Relaxed surfaces of ZrGaRu2 (P4/mmm)

Miller indices refer to the conventional cell with roughly a = 4.4 Å, c = 3.2 Å. A slab's termination, or an adsorbate's site, needn't be the most stable one. Unless it was free, the lattice is the bulk crystal's, which may come from another functional.

A (111) slab (7 Ga, 14 Ru and 7 Zr atoms), relaxed in r2SCAN:
28
Lattice="5.4166 0 0 1.9272 5.0621 0 0 0 28.3627" pbc="T T F"
Zr 7.244 4.993 7.419
Ga 3.823 2.635 7.47
Ru 2.657 0.176 7.622
Ru 1.11 2.42 7.622
Ru 4.447 1.189 9.692
Ru 2.694 3.733 9.692
Zr 5.412 3.731 9.708
Ga 1.695 1.168 9.821
Zr 3.488 2.404 11.953
Ru 6.19 2.413 11.959
Ru 4.458 4.926 11.959
Ga 7.164 4.938 11.952
Zr 1.562 1.077 14.181
Ru 4.27 1.077 14.181
Ru 2.526 3.608 14.181
Ga 5.234 3.608 14.181
Ga 3.304 2.278 16.411
Ru 6.01 2.29 16.403
Ru 4.278 4.802 16.403
Zr 6.98 4.811 16.41
Ga 1.429 0.985 18.541
Ru 4.094 0.964 18.67
Ru 2.358 3.483 18.67
Zr 5.056 3.485 18.654
Ru 5.884 1.978 20.741
Ru 3.942 4.795 20.741
Zr 3.224 2.222 20.944
Ga 6.645 4.581 20.893

A (100) slab (4 Ga, 8 Ru and 4 Zr atoms), relaxed in r2SCAN with the first 8 atoms held:
16
Lattice="3.231 0 0 0 4.3474 0 0 0 30.2161" pbc="T T F"
Zr 0 0 11.847
Ru 1.615 2.174 11.847
Ru 1.615 0 14.021
Ga 0 2.174 14.021
Zr 0 0 16.195
Ru 1.615 2.174 16.195
Ru 1.615 0 18.369
Ga 0 2.174 18.369
Zr 0 0 7.49
Ru 1.615 2.174 7.62
Ru 1.615 0 9.652
Ga 0 2.174 9.717
Ru 1.615 2.174 20.505
Zr 0 0 20.593
Ga 0 2.174 22.648
Ru 1.615 0 22.705

A (101) slab (12 Ga, 24 Ru and 12 Zr atoms), relaxed in r2SCAN:
48
Lattice="5.4166 0 0 0 8.6949 0 0 0 30.5594" pbc="T T F"
Ga 1.735 6.521 7.695
Ru 4.463 6.521 7.821
Zr 0.024 0.046 8.725
Zr 0.024 4.302 8.725
Ru 2.706 4.441 8.891
Ru 2.706 8.601 8.891
Ru 0.945 2.174 10.025
Ga 3.619 2.174 10.026
Ru 0.937 6.521 10.142
Ga 3.709 6.521 10.232
Ru 4.651 0.056 11.348
Ru 4.651 4.291 11.348
Zr 1.928 0.032 11.384
Zr 1.928 4.315 11.384
Ga 0.186 2.174 12.684
Ru 2.921 2.174 12.715
Ga 0.171 6.521 12.693
Ru 2.87 6.521 12.7
Ru 1.151 0.004 13.983
Ru 1.151 4.344 13.983
Zr 3.858 4.349 13.984
Zr 3.858 8.694 13.984
Ga 2.111 2.174 15.273
Ru 4.825 2.174 15.295
Ga 2.109 6.521 15.286
Ru 4.811 6.521 15.265
Zr 0.361 0.001 16.575
Zr 0.361 4.346 16.575
Ru 3.069 4.351 16.577
Ru 3.069 8.691 16.577
Ru 1.299 6.521 17.845
Ru 1.349 2.174 17.859
Ga 4.049 2.174 17.867
Ga 4.033 6.521 17.875
Zr 2.292 4.38 19.175
Ru 4.986 4.404 19.211
Ru 4.986 8.639 19.211
Zr 2.292 8.663 19.175
Ga 0.511 2.174 20.328
Ru 3.283 2.174 20.417
Ga 0.601 6.521 20.534
Ru 3.275 6.521 20.535
Ru 1.514 0.094 21.669
Ru 1.514 4.254 21.669
Zr 4.196 4.393 21.834
Zr 4.196 8.649 21.834
Ru 5.173 2.174 22.738
Ga 2.485 2.174 22.864

A (001) slab (10 Ga, 20 Ru and 10 Zr atoms), relaxed in r2SCAN:
40
Lattice="6.1482 0 0 0 6.1482 0 0 0 31.1548" pbc="T T F"
Ru 4.611 1.537 7.843
Ru 4.611 4.611 7.843
Zr 0.091 0 9.008
Zr 2.983 3.074 9.008
Ga 3.128 0 9.238
Ga 6.094 3.074 9.238
Ru 1.537 1.537 10.712
Ru 4.611 1.537 10.724
Ru 1.537 4.611 10.712
Ru 4.611 4.611 10.724
Zr 0.022 0 12.328
Zr 3.052 3.074 12.328
Ga 3.091 0 12.362
Ga 6.131 3.074 12.362
Ru 4.611 1.537 13.94
Ru 4.611 4.611 13.94
Ru 1.537 1.537 13.98
Ru 1.537 4.611 13.98
Zr 0 0 15.577
Ga 3.074 0 15.577
Ga 0 3.074 15.577
Zr 3.074 3.074 15.577
Ru 1.537 1.537 17.215
Ru 4.611 1.537 17.175
Ru 1.537 4.611 17.215
Ru 4.611 4.611 17.175
Ga 3.057 0 18.793
Zr 6.126 0 18.827
Ga 0.017 3.074 18.793
Zr 3.097 3.074 18.827
Ru 1.537 1.537 20.431
Ru 4.611 1.537 20.442
Ru 1.537 4.611 20.431
Ru 4.611 4.611 20.442
Ga 3.02 0 21.917
Ga 0.054 3.074 21.917
Zr 6.058 0 22.147
Zr 3.165 3.074 22.147
Ru 1.537 1.537 23.312
Ru 1.537 4.611 23.312

A (001) slab (15 Ga, 30 Ru and 15 Zr atoms), relaxed in r2SCAN with the first 24 atoms held:
60
Lattice="6.1482 0 0 3.0741 9.2223 0 0 0 29.5393" pbc="T T F"
Zr 0 0 12.346
Ga 3.074 0 12.346
Zr 3.074 3.074 12.346
Ga 6.148 3.074 12.346
Ga 3.074 6.148 12.346
Zr 6.148 6.148 12.346
Ru 1.537 1.537 13.962
Ru 4.611 1.537 13.962
Ru 1.537 4.611 13.962
Ru 4.611 4.611 13.962
Ru 4.611 7.685 13.962
Ru 7.685 7.685 13.962
Zr 0 0 15.577
Ga 3.074 0 15.577
Zr 3.074 3.074 15.577
Ga 6.148 3.074 15.577
Ga 3.074 6.148 15.577
Zr 6.148 6.148 15.577
Ru 1.537 1.537 17.193
Ru 4.611 1.537 17.193
Ru 1.537 4.611 17.193
Ru 4.611 4.611 17.193
Ru 4.611 7.685 17.193
Ru 7.685 7.685 17.193
Ru 2.575 5.426 7.041
Ru 6.971 3.82 7.088
Ru 1.496 1.481 7.712
Ru 4.452 1.668 7.736
Ru 4.759 4.574 7.692
Ru 4.634 7.538 7.745
Zr 6.441 6.152 8.942
Zr 2.895 3.233 9.024
Zr 9.092 9.13 8.971
Ga 6.119 9.196 9.147
Ga 6.083 2.978 9.333
Ga 3.167 6.186 9.362
Ru 1.507 1.509 10.708
Ru 4.533 1.509 10.723
Ru 4.664 4.622 10.704
Ru 4.675 7.698 10.71
Ru 7.684 4.626 10.831
Ru 7.69 7.692 10.774
Zr 0 0 18.796
Ga 3.074 0.002 18.77
Zr 3.074 3.075 18.795
Ga 6.148 3.073 18.769
Ga 3.076 6.149 18.769
Zr 6.149 6.149 18.795
Ru 1.539 1.536 20.503
Ru 4.611 1.536 20.503
Ru 1.538 4.613 20.502
Ru 4.612 4.613 20.502
Ru 4.613 7.687 20.503
Ru 7.685 7.687 20.503
Ga 3.075 0.003 21.879
Ga 6.149 3.074 21.861
Ga 3.076 6.148 21.872
Zr 3.075 3.075 22.056
Zr 6.153 6.155 22.058
Zr 3.074 9.217 22.059
